Relaxed surfaces of Bi2Ru2O7 (Fd-3m)

Miller indices refer to the conventional cell with roughly a = 10.3 Å. A slab's termination, or an adsorbate's site, needn't be the most stable one. Unless it was free, the lattice is the bulk crystal's, which may come from another functional.

A (331) slab (20 Bi, 70 O and 20 Ru atoms, net moment 0.1 μB), relaxed in r2SCAN with the first 44 atoms held:
110
Lattice="7.3063 0 0 3.6533 15.9235 0 0 0 27.1316" pbc="T T F"
O 4.003 2.434 11.378
O 6.972 2.437 11.392
Bi 1.827 3.771 11.422
Ru 5.48 3.771 11.422
Bi 3.653 11.733 11.422
Bi 7.307 11.733 11.422
O 3.988 5.105 11.451
O 6.957 5.109 11.465
O 5.48 10.476 11.718
O 9.133 9.995 11.831
O 4.003 15.843 11.971
O 6.972 15.847 11.985
O 5.48 7.481 12.424
Ru 3.653 6.705 12.607
Ru 7.307 6.705 12.607
Ru 5.48 14.666 12.607
Bi 9.133 14.666 12.607
O 1.827 5.928 12.79
O 3.988 13.486 13.229
O 6.958 13.489 13.243
O 5.48 3.414 13.383
O 1.827 2.933 13.496
O 7.656 8.301 13.749
Bi 3.653 1.676 13.792
Bi 7.307 1.676 13.792
O 3.319 8.304 13.763
Bi 5.48 9.638 13.792
Ru 9.133 9.638 13.792
O 3.304 10.975 13.836
O 7.642 10.972 13.822
O 5.48 0.419 14.089
O 5.48 15.862 14.202
O 4.003 5.787 14.341
O 6.972 5.79 14.355
O 9.133 13.348 14.795
Bi 1.827 4.61 14.978
Ru 5.48 4.61 14.978
Ru 3.654 12.571 14.978
Ru 7.307 12.571 14.978
O 5.48 11.795 15.161
O 3.988 3.429 15.6
O 6.958 3.432 15.614
O 9.133 9.28 15.753
O 5.48 8.8 15.867
O 4.005 3.945 7.233
O 6.834 4.208 7.296
Bi 2.252 2.739 7.872
Ru 5.55 3.131 8.024
O 4.057 1.805 8.582
O 6.82 1.891 8.723
O 5.599 7.118 8.665
O 1.794 7.454 8.762
Bi 7.33 5.896 9.033
Bi 9.489 14.048 8.972
Bi 3.622 6.07 9.136
O 4.027 15.195 9.137
O 1.993 4.367 9.186
O 6.797 12.489 9.2
O 3.946 12.67 9.16
Ru 5.523 13.794 9.297
O 6.808 15.19 9.334
O 5.434 4.232 9.542
O 3.192 9.924 9.663
O 7.616 9.893 9.738
O 1.859 1.688 10.022
Ru 7.315 0.887 10.221
Bi 5.723 8.766 10.151
Ru 9.149 8.83 10.204
Ru 3.661 0.817 10.254
O 9.167 15.905 10.4
O 3.28 7.542 10.878
O 7.561 7.591 10.857
O 9.143 13.136 10.852
O 5.445 13.397 11.142
O 0.301 0.878 16.112
O 3.324 0.89 16.104
Bi 7.283 7.493 16.099
Bi 3.596 7.569 16.05
O 6.968 14.13 16.214
O 3.973 14.163 16.192
Ru 5.483 15.49 16.199
Bi 9.196 15.541 16.294
O 5.504 5.789 16.662
O 7.579 11.734 16.739
O 1.851 6.019 16.821
O 3.31 11.81 16.767
O 1.832 3.228 17.13
Ru 3.701 2.448 17.194
Ru 7.232 2.48 17.225
O 5.472 1.724 17.391
Ru 9.115 10.72 17.44
Bi 5.589 10.643 17.498
O 5.504 15.32 18.024
O 3.115 9.776 18.35
O 7.602 9.781 18.285
O 9.209 14.849 18.321
O 3.978 3.88 18.434
O 6.971 3.887 18.417
Bi 3.574 13.428 18.448
Bi 7.291 13.557 18.46
Ru 5.477 5.109 18.564
Bi 1.951 5.04 18.693
O 9.073 12.129 18.8
O 5.407 8.568 18.871
O 5.579 12.195 18.899
Ru 7.235 8.043 18.987
Ru 3.577 8.081 18.959
O 3.926 6.22 19.14
O 1.75 7.562 19.15
O 6.748 6.251 19.297

A (111) slab (8 Bi, 28 O and 8 Ru atoms, net moment 0.6 μB), relaxed in r2SCAN with the first 18 atoms held:
44
Lattice="7.3063 0 0 -3.6533 6.3274 0 0 0 24.9114" pbc="T T F"
Bi 0 0 10.685
Bi 3.653 0 10.685
Bi -1.827 3.164 10.685
Ru 1.827 3.164 10.685
O -1.827 5.273 11.431
O 0.349 2.311 11.716
O 3.318 2.302 11.704
O 1.826 4.87 11.716
O 4.002 0.202 13.207
O 6.971 0.193 13.196
O 5.48 2.761 13.207
Ru 0 2.109 13.668
Ru 3.653 2.109 13.668
Bi -1.827 5.273 13.668
Ru 1.826 5.273 13.668
O 1.826 1.458 14.128
O 0.335 4.025 14.14
O 3.304 4.017 14.128
O 0.369 2.334 7.369
O 3.269 2.331 7.37
O 1.816 4.841 7.369
Bi 5.647 0.958 7.539
Ru 1.839 1.156 7.841
Ru 3.571 4.157 7.841
Ru 0.018 4.208 7.855
O -1.835 3.571 8.243
O -0.357 6.131 8.243
O -3.385 6.172 8.186
O 5.491 1.048 9.617
O 1.83 1.413 9.742
O 0.305 4.042 9.738
O 3.344 4.036 9.742
O -0.383 1.933 15.555
O 3.909 1.961 15.635
O 1.787 5.692 15.555
O -1.688 5.193 15.847
Bi 0.146 4.134 16.579
Bi 2.032 1.047 16.697
Ru 5.505 1.04 16.726
Bi 3.762 4.044 16.697
O 3.959 0.213 17.548
O 5.448 2.792 17.548
O 1.972 3.08 17.487
O 6.828 0.276 17.679

A (110) slab (12 Bi, 42 O and 12 Ru atoms, net moment 0.1 μB), relaxed in r2SCAN:
66
Lattice="7.3063 0 0 0 10.3325 0 0 0 26.1178" pbc="T T F"
O 3.837 3.521 7.193
O 6.665 3.967 7.178
Bi 2.101 2.212 7.496
Ru 5.41 2.586 7.706
O 3.987 1.172 8.051
O 6.759 1.265 8.075
Bi 7.101 5.027 8.949
O 1.616 3.567 9.024
O 5.328 6.369 9.302
O 1.832 0.818 9.383
O 5.551 3.44 9.432
Ru 7.207 0.099 9.478
O 2.026 7.134 9.486
Ru 3.729 0.024 9.567
Bi 3.493 5.373 9.595
O 5.466 9.586 9.563
O 3.998 1.304 10.948
O 7.016 1.354 10.906
O 0.372 9.052 10.882
Bi 1.661 2.604 11.103
O 3.351 9.11 11.063
Ru 5.49 2.612 11.248
Bi 5.668 7.683 11.156
Ru 1.857 7.77 11.231
O 4.026 3.957 11.538
O 7.022 3.891 11.573
O 0.359 6.526 11.596
O 3.342 6.455 11.576
O 1.835 1.337 12.994
O 5.429 1.808 13.034
O 5.505 5.936 13.035
Bi 3.741 10.33 12.976
O 1.862 4.437 13.118
Ru 0.013 5.219 13.053
Ru 3.721 5.179 13.059
O 1.834 8.54 13.146
O 5.518 8.952 13.092
Bi 0.162 10.101 13.207
O 4.004 3.865 14.503
O 7.03 3.872 14.485
O 0.353 6.498 14.481
O 3.392 6.492 14.54
Bi 1.799 2.783 14.718
Ru 5.495 2.561 14.832
Ru 1.861 7.664 15.012
Bi 5.417 7.773 15.115
O 3.999 1.291 15.232
O 7.021 1.309 15.18
O 0.421 9.062 15.318
O 3.36 8.919 15.42
Ru 3.737 0.099 16.64
O 5.523 3.467 16.565
O 5.528 9.708 16.602
Ru 7.273 0.158 16.677
Bi 3.616 5.17 16.741
O 1.831 6.773 16.719
Bi 7.234 5.157 16.825
O 1.717 3.614 16.912
O 5.408 6.429 16.928
O 1.861 0.715 17.004
O 6.917 1.48 18.032
O 4.077 1.384 18.091
Ru 5.514 2.77 18.328
Bi 2.101 2.367 18.556
O 3.862 3.884 18.626
O 6.785 4.075 18.773

A (311) slab (16 Bi, 56 O and 16 Ru atoms, net moment 0.5 μB), relaxed in r2SCAN with the first 35 atoms held:
88
Lattice="7.3063 0 0 -3.6536 12.1162 0 0 0 27.1621" pbc="T T F"
O 5.48 3.645 11.422
O 0.335 5.204 11.611
O 3.304 5.192 11.605
O -1.827 11.565 11.754
Ru 0 3.304 12.144
Ru 3.653 3.304 12.144
O 1.826 7.37 12.086
Bi -1.827 9.363 12.144
Ru 1.826 9.363 12.144
O 1.826 11.355 12.201
O -1.827 7.16 12.533
O -0.335 1.404 12.676
O 4.002 1.417 12.682
O 1.826 2.964 12.865
O 0.349 9.128 13.461
O 3.318 9.115 13.455
Bi 1.827 0.551 13.701
Ru 5.48 0.551 13.701
Bi 0 6.609 13.701
Bi 3.653 6.609 13.701
O -0.349 4.09 13.942
O 3.988 4.103 13.948
O -1.827 10.253 14.537
O 0.334 11.813 14.727
O 3.304 11.8 14.721
O 1.826 6.058 14.87
O 5.48 1.863 15.202
Bi 1.826 3.855 15.259
Ru 5.48 3.855 15.259
O 5.479 5.848 15.316
Ru 0 9.913 15.259
Ru 3.653 9.913 15.259
O 1.826 1.652 15.648
O -0.335 8.013 15.791
O 4.002 8.026 15.797
O 4.233 7.998 7.436
O 0.409 2.831 7.734
O 3.252 3.171 7.719
Bi 3.365 5.449 7.652
O -0.455 10.044 7.877
Ru -1.702 11.328 7.932
O 5.265 5.13 8.415
O 4.014 10.644 8.5
O 1.856 8.966 8.606
O 1.933 0.832 8.933
Ru 1.841 2.814 8.906
Bi 5.839 2.835 8.932
Ru 3.675 8.69 8.951
O 1.913 4.74 9.175
Ru 0.12 8.728 9.155
O 5.484 0.702 9.377
O 3.313 6.826 9.541
O 0.346 6.932 9.74
O -1.801 8.416 9.81
O 0.343 2.619 10.321
O 3.262 2.483 10.389
Bi -1.763 6.084 10.405
Bi 3.665 0.315 10.581
Ru 1.829 6.036 10.64
Bi 3.477 11.956 10.595
O 0.322 9.595 10.851
O 3.334 9.596 10.862
O 1.841 9.577 16.069
O -0.323 3.632 16.523
O 3.94 3.636 16.493
Ru -1.84 7.167 16.758
Bi 1.914 7.131 16.932
Bi 0.051 1.046 16.985
Bi 3.648 1.163 17
O -0.149 10.691 17.096
O 4.016 10.686 17.051
O 1.818 4.705 17.543
O 3.949 6.293 17.745
O -0.359 6.365 17.933
O 1.88 0.336 18.171
Ru -0.04 4.427 18.234
Ru 3.729 4.465 18.207
O -1.811 8.554 18.223
Ru -1.719 10.517 18.164
Bi 1.681 10.294 18.405
O 5.428 0.506 18.517
O 0.028 2.502 18.812
O 3.628 2.573 18.838
O 1.535 8.096 18.994
O 5.501 4.307 19.079
O -0.239 10.088 19.563
Bi -0.421 7.899 19.707
Bi 5.485 2.182 19.864

A (210) slab (20 Bi, 70 O and 20 Ru atoms, net moment 2.3 μB), relaxed in r2SCAN with the first 40 atoms held:
110
Lattice="10.3325 0 0 -5.1663 11.5525 0 0 0 25.8004" pbc="T T F"
O 6.458 3.312 10.907
O 3.875 2.667 11.137
Ru 2.583 1.155 11.273
Bi 7.749 1.155 11.273
Bi 0 6.931 11.273
Ru 5.166 6.931 11.273
O -3.875 11.196 11.409
O 3.875 10.551 11.639
O -1.785 5.199 11.851
O 1.292 5.199 11.851
O 4.368 5.199 11.851
O -1.292 11.398 12.063
O 1.292 10.754 12.292
Bi 0 3.466 12.428
Ru 5.166 3.466 12.428
Bi -2.583 9.242 12.428
Ru 2.583 9.242 12.428
O 3.875 7.73 12.565
O 6.458 7.086 12.794
O 1.785 1.733 13.006
O 5.964 1.733 13.006
O 9.041 1.733 13.006
O 1.292 7.933 13.218
O -1.292 7.288 13.448
Bi 0 0 13.584
Ru 5.166 0 13.584
Ru -2.583 5.776 13.584
Bi 2.583 5.776 13.584
O 6.458 4.264 13.72
O 3.875 3.62 13.95
O -3.875 9.82 14.161
O -0.798 9.82 14.161
O 3.381 9.82 14.161
O -1.292 4.467 14.373
O 1.292 3.823 14.603
Ru 2.583 2.311 14.739
Bi 7.749 2.311 14.739
Ru 0 8.087 14.739
Bi 5.166 8.087 14.739
O 3.875 0.798 14.875
O -0.429 6.145 6.456
Bi 4.47 6.021 6.775
O 2.987 7.354 7.331
O 5.963 7.218 7.386
O 9.031 2.176 7.645
Bi 2.905 11.268 7.887
O 1.21 1.247 7.983
Ru 0.032 5.632 7.971
O -1.344 10.204 8.006
Ru -2.724 11.456 8.144
O 4.186 4.505 8.29
O 1.416 9.553 8.266
O 0.749 4.005 8.417
O 7.086 4.023 8.484
O -3.958 10.152 8.627
Bi -3.026 7.915 8.827
Ru -0.07 2.248 8.929
Bi 5.467 2.739 8.945
Ru 2.549 8.1 9.018
O 3.811 9.584 9.001
O 6.676 0.712 9.141
O 1.207 6.546 9.217
O -1.272 5.926 9.318
O 9.446 0.503 9.564
O 3.38 0.685 9.553
Bi -0.036 10.329 9.765
O 3.758 6.786 9.915
Bi 2.798 4.733 10.021
Ru 7.774 4.632 10.114
O 6.575 6.221 10.123
Ru 5.164 10.363 10.178
O -1.288 3.061 10.342
O 1.221 2.376 10.578
O 5.976 8.627 10.64
O -1.308 8.685 10.562
O 1.765 8.597 10.749
O 6.423 0.144 15.175
O 6.888 6.439 15.255
O 0.882 6.39 15.383
O 1.279 0.94 15.567
O 3.752 6.394 15.575
O 8.99 0.376 15.733
Ru -0.006 4.677 15.812
Ru 2.62 10.344 15.922
Bi -2.547 10.527 15.884
O 1.264 8.863 16.058
Bi 5.218 4.65 16.245
O -1.259 8.276 16.34
O -0.853 2.957 16.421
O 3.392 2.765 16.488
O 3.877 9.082 16.747
O 6.69 2.902 16.873
Bi 5.402 0.876 17.016
O -1.367 5.465 16.989
Ru -2.692 6.901 17.032
Ru -0.15 1.145 17.131
Bi 2.461 6.696 17.186
O 1.16 4.846 17.443
Ru 5.729 9.252 17.498
O 1.596 10.816 17.622
O 6.489 5.533 17.748
O -1.131 10.81 17.692
O -4.83 11.035 17.838
Ru 2.356 3.452 17.863
O 3.684 4.966 17.865
Bi 0.11 9.156 17.912
Bi 8.222 3.614 18.148
O 1.208 2.091 18.162
O -3.247 8.239 18.225
O 8.824 1.463 18.343

A (211) slab (20 Bi, 70 O and 20 Ru atoms, net moment 3.8 μB), relaxed in r2SCAN with the first 40 atoms held:
110
Lattice="7.3063 0 0 -0.0006 17.8967 0 0 0 25.4088" pbc="T T F"
O 5.48 2.522 11.045
O 5.48 6.996 11.045
Ru 1.827 0 11.448
Bi 5.48 0 11.448
O 1.826 6.711 11.448
Bi 1.826 8.948 11.448
Ru 5.48 8.948 11.448
O 1.826 11.185 11.448
O 5.479 10.9 11.851
O 5.479 15.375 11.851
O 3.304 3.443 12.301
O 0.335 3.455 12.31
O 0.334 16.878 12.31
O 3.304 16.866 12.301
Bi 0 5.966 12.503
Bi 3.653 5.966 12.503
Ru 0 14.914 12.503
Ru 3.653 14.914 12.503
O 4.002 8.488 12.704
O 6.971 8.476 12.696
O 4.002 12.962 12.704
O 6.971 12.95 12.696
O 1.827 1.031 13.154
O 1.826 14.453 13.154
O 5.48 0.746 13.557
Ru 1.827 2.983 13.557
Bi 5.48 2.983 13.557
O 5.48 5.22 13.557
Bi 1.826 11.931 13.557
Ru 5.479 11.931 13.557
O 1.826 4.935 13.961
O 1.826 9.409 13.961
O 3.988 10.912 14.419
O 6.957 10.9 14.41
O 3.988 15.386 14.419
O 6.957 15.375 14.41
Bi 0 0 14.612
Bi 3.653 0 14.612
Ru 0 8.948 14.612
Ru 3.653 8.948 14.612
O 0.479 10.081 6.946
O 1.975 5.069 7.203
O 1.251 0.398 7.512
Bi 1.968 3.025 7.487
Bi 6.528 0.812 7.607
O 5.432 9.29 7.924
Ru 1.281 11.366 7.937
O 0.355 15.117 8.093
O 3.196 15.486 8.102
O 3.022 10.726 8.188
O 7.094 2.636 8.446
Ru 7.237 8.925 8.359
Bi 3.101 17.714 8.375
O 3.896 2.556 8.503
Ru 3.722 8.936 8.456
O 4.036 7.005 8.599
O 6.936 7.06 8.588
O 1.96 13.01 8.805
O 1.833 8.394 8.855
Bi 1.87 6.027 9.06
O 5.518 12.866 9.237
Ru 1.826 14.889 9.237
O 5.745 17.536 9.154
Bi 5.842 15.017 9.288
Ru 5.477 6.041 9.409
O 1.831 3.432 9.72
O 1.876 16.765 9.861
O 6.887 4.873 10.137
O 4.011 4.924 10.208
O 6.996 9.432 10.238
Bi 3.652 12.19 10.231
O 3.955 9.347 10.275
Ru 0.014 2.989 10.428
Ru 3.673 2.979 10.374
O 3.293 0.987 10.538
Bi 7.154 11.877 10.452
O 0.323 14.434 10.588
O 3.239 14.365 10.624
O 0.391 1.134 10.79
O 0.293 2.547 14.692
O 3.364 2.513 14.699
O 0.303 6.952 14.755
O 3.37 6.956 14.774
O 5.496 8.368 15.105
O 5.35 12.969 15.194
Bi 5.469 6.197 15.632
Ru 1.827 5.946 15.668
Bi 1.585 14.886 15.667
Ru 5.462 14.957 15.696
O 5.478 3.276 15.87
O 1.864 12.469 15.924
O 5.482 16.822 15.898
O 1.783 17.075 16.061
O 3.336 4.881 16.342
O 0.3 4.92 16.413
Ru 3.614 3.026 16.514
Ru 0.046 3.057 16.507
O 0.265 9.433 16.51
O 3.406 9.366 16.478
Bi 3.907 12.124 16.619
O 3.675 1.081 16.819
O 7.269 1.098 16.781
O 7.028 14.391 16.786
Bi 0.15 11.645 16.898
O 3.979 14.296 16.854
O 1.808 7.213 17.05
O 1.827 2.774 17.338
Ru 1.881 8.997 17.443
Bi 1.8 0.561 17.748
O 1.705 10.833 18.108

A (100) slab (8 Bi, 28 O and 8 Ru atoms), relaxed in r2SCAN:
44
Lattice="7.3063 0 0 -0.0003 7.3063 0 0 0 24.7925" pbc="T T F"
Bi 5.483 2.272 7.511
Ru 1.771 5.422 7.703
O 2.018 7.171 7.739
O 5.557 0.292 8.232
O 3.299 4.68 8.271
O 0.212 4.804 8.276
O 0.125 2.121 8.61
O 3.576 2.02 8.67
O 5.456 3.664 9.147
Bi 3.673 0.009 9.473
Bi 7.176 0.26 9.805
Ru 3.653 3.593 9.892
Ru 7.27 3.612 9.891
O 1.815 3.517 10.617
O 1.958 0.327 10.949
O 6.925 2.139 11.149
O 6.855 4.958 11.126
O 3.919 5.1 11.075
O 3.967 2.326 11.34
O 5.46 0.038 11.462
Ru 5.472 5.482 12.317
Bi 1.979 1.959 12.38
Bi 1.979 5.613 12.413
Ru 5.473 1.828 12.478
O 5.458 3.692 13.336
O 3.966 5.98 13.454
O 6.925 5.792 13.646
O 6.854 1.308 13.671
O 3.92 1.446 13.719
O 1.959 3.979 13.84
O 1.816 7.17 14.177
Ru 3.653 7.246 14.902
Ru 7.271 7.266 14.903
Bi 7.178 3.913 14.99
Bi 3.675 3.661 15.317
O 5.458 0.01 15.646
O 3.577 5.673 16.123
O 0.127 5.774 16.185
O 3.303 1.028 16.523
O 0.212 1.154 16.516
O 5.558 3.945 16.56
Ru 1.773 1.769 17.089
O 2.017 3.518 17.056
Bi 5.484 5.924 17.282
